Relaxed structures: Hg0.25Mg0.75S0.875Te0.125/GaP0.375Sb0.625 on InP(110)

Each layer is strained to the substrate's lattice, and an alloy is one quasirandom cell.

Bulk Hg0.25Mg0.75S0.875Te0.125, strained in its (110) plane (4 Hg, 12 Mg, 14 S and 2 Te atoms), relaxed in r2SCAN+rVV10:
32
Lattice="8.3226 0 0 0 11.77 0 0 0 8.0803" pbc="T T T"
Mg 4.157 0.015 0.986
S 2.106 4.262 0.997
S 6.196 4.295 0.996
Hg 8.306 5.752 1.007
Hg 4.152 5.872 1.002
S 2.205 10.311 0.988
S 6.137 10.306 0.972
Hg 0.02 11.669 1.027
Mg 6.242 2.717 2.856
S 4.132 1.428 3.006
Mg 2.262 9.04 3.047
S 0.034 1.465 3.091
Mg 2.087 2.892 3.054
Te 0.024 7.499 3.12
S 4.132 7.473 3.074
Mg 6.057 8.995 3.053
Te 6.236 4.493 4.931
Mg 4.157 0.016 5.038
Mg 0.001 11.699 5.032
S 2.141 4.375 5.078
Mg 3.979 6.032 5.066
S 2.112 10.38 5.086
S 6.205 10.383 5.084
Mg 0.229 5.872 5.312
S 0.095 1.398 7.007
Hg 6.204 2.719 7.012
Mg 2.085 2.884 7.049
S 4.127 7.484 7.037
Mg 6.237 8.83 7.045
S 4.026 1.371 7.061
S 0.03 7.505 7.092
Mg 2.081 8.889 7.08

A superlattice of the two layers (32 Ga, 8 Hg, 24 Mg, 12 P, 28 S, 20 Sb and 4 Te atoms), relaxed in r2SCAN:
128
Lattice="8.3226 0 0 0 11.77 0 0 0 32.6887" pbc="T T T"
Hg 0.004 0.056 0.887
S 6.208 4.185 0.913
Hg 0.018 5.761 0.909
S 2.137 10.194 0.911
S 2.109 4.167 1.029
Hg 4.115 5.899 1.027
S 6.17 10.186 1.079
Mg 4.14 11.595 1.104
Mg 6.244 2.532 2.768
Mg 2.222 8.872 3.009
S 4.129 1.256 3.084
Mg 2.086 2.722 3.065
Mg 6.068 8.807 3.14
S 0.033 1.325 3.176
Te 0.019 7.319 3.21
S 4.111 7.365 3.214
Te 6.2 4.329 4.853
S 2.121 4.196 5.11
Mg 3.941 5.862 5.126
S 2.102 10.212 5.072
S 6.211 10.234 5.135
Mg 0.007 11.552 5.084
Mg 4.146 11.603 5.115
Mg 0.199 5.678 5.364
Hg 6.211 2.577 6.943
S 0.098 1.243 7.056
S 4.035 1.208 7.117
Mg 2.095 2.708 7.084
S 0.022 7.312 7.145
S 4.129 7.307 7.088
Mg 2.075 8.699 7.056
Mg 6.238 8.656 7.063
S 2.196 10.128 9.047
S 2.109 4.077 9.122
S 6.205 4.093 9.073
Hg 4.167 5.679 9.114
S 6.136 10.144 9.052
Mg 4.142 11.598 9.104
Hg 8.302 5.572 9.154
Hg 0.024 11.512 9.152
Mg 6.232 2.485 10.914
Mg 6.054 8.839 11.104
Mg 2.269 8.874 11.102
S 4.129 1.204 11.15
S 0.038 1.273 11.24
Mg 2.103 2.68 11.152
S 4.136 7.316 11.181
Te 0.026 7.347 11.258
Te 6.199 4.256 12.97
Mg 3.964 5.804 13.098
S 2.116 10.221 13.149
S 6.215 10.207 13.139
S 2.131 4.173 13.154
Mg 0.007 11.564 13.224
Mg 4.166 11.621 13.241
Mg 0.189 5.606 13.355
Mg 6.237 8.586 15.017
S 4.096 7.209 15.138
Mg 2.089 8.695 15.074
S 0.119 1.32 15.201
S 4.058 1.32 15.233
Mg 2.1 2.812 15.215
S 0.068 7.212 15.216
Hg 6.243 2.79 15.338
Ga 3.966 5.868 17.141
Sb 6.252 10.495 17.092
P 2.082 4.419 17.217
Ga 0.207 5.878 17.195
Sb 2.082 10.458 17.249
Ga 0.024 0.267 17.331
Ga 4.151 0.251 17.352
Sb 6.249 4.532 17.365
Sb 4.104 7.46 19.212
Ga 6.244 8.944 19.177
P 0.043 1.717 19.255
P 4.123 1.713 19.265
Ga 2.084 3.12 19.292
Sb 0.061 7.465 19.251
Ga 6.242 2.966 19.474
Ga 2.085 9.107 19.459
Ga 0.147 0.204 21.126
Ga 4.02 0.206 21.137
Ga 0 5.781 21.245
Ga 4.164 5.788 21.228
Sb 6.244 10.517 21.245
P 2.084 4.507 21.293
P 6.242 4.489 21.315
P 2.085 10.57 21.292
Ga 2.082 9.16 23.223
Sb 0.043 1.693 23.309
Sb 4.122 1.69 23.321
Ga 6.242 3.176 23.258
Sb 0.053 7.465 23.287
Sb 4.111 7.464 23.283
Ga 2.084 3.302 23.373
Ga 6.243 8.996 23.387
Ga 0.187 5.929 25.411
Ga 3.981 5.931 25.418
P 2.083 4.498 25.471
Sb 6.246 4.537 25.498
Sb 2.082 10.542 25.514
Sb 6.243 10.538 25.53
Ga 0.007 0.358 25.573
Ga 4.157 0.358 25.589
P 0.042 1.728 27.519
P 4.122 1.733 27.532
Ga 2.083 3.113 27.525
Sb 0.071 7.44 27.512
Sb 4.097 7.446 27.525
Ga 6.248 8.889 27.556
Ga 6.242 2.995 27.67
Ga 2.082 9.091 27.713
Ga 0.149 0.201 29.349
Ga 4.022 0.247 29.391
Ga 0 5.797 29.52
Ga 4.16 5.781 29.521
P 2.083 4.499 29.561
P 6.239 4.499 29.567
P 2.094 10.578 29.555
Sb 6.238 10.551 29.563
Sb 0.016 1.71 31.47
Ga 6.176 3.157 31.512
Sb 0.017 7.498 31.532
Sb 4.148 7.483 31.541
Ga 2.089 9.113 31.491
Sb 4.148 1.561 31.63
Ga 2.146 3.175 31.576
Ga 6.237 9.031 31.721
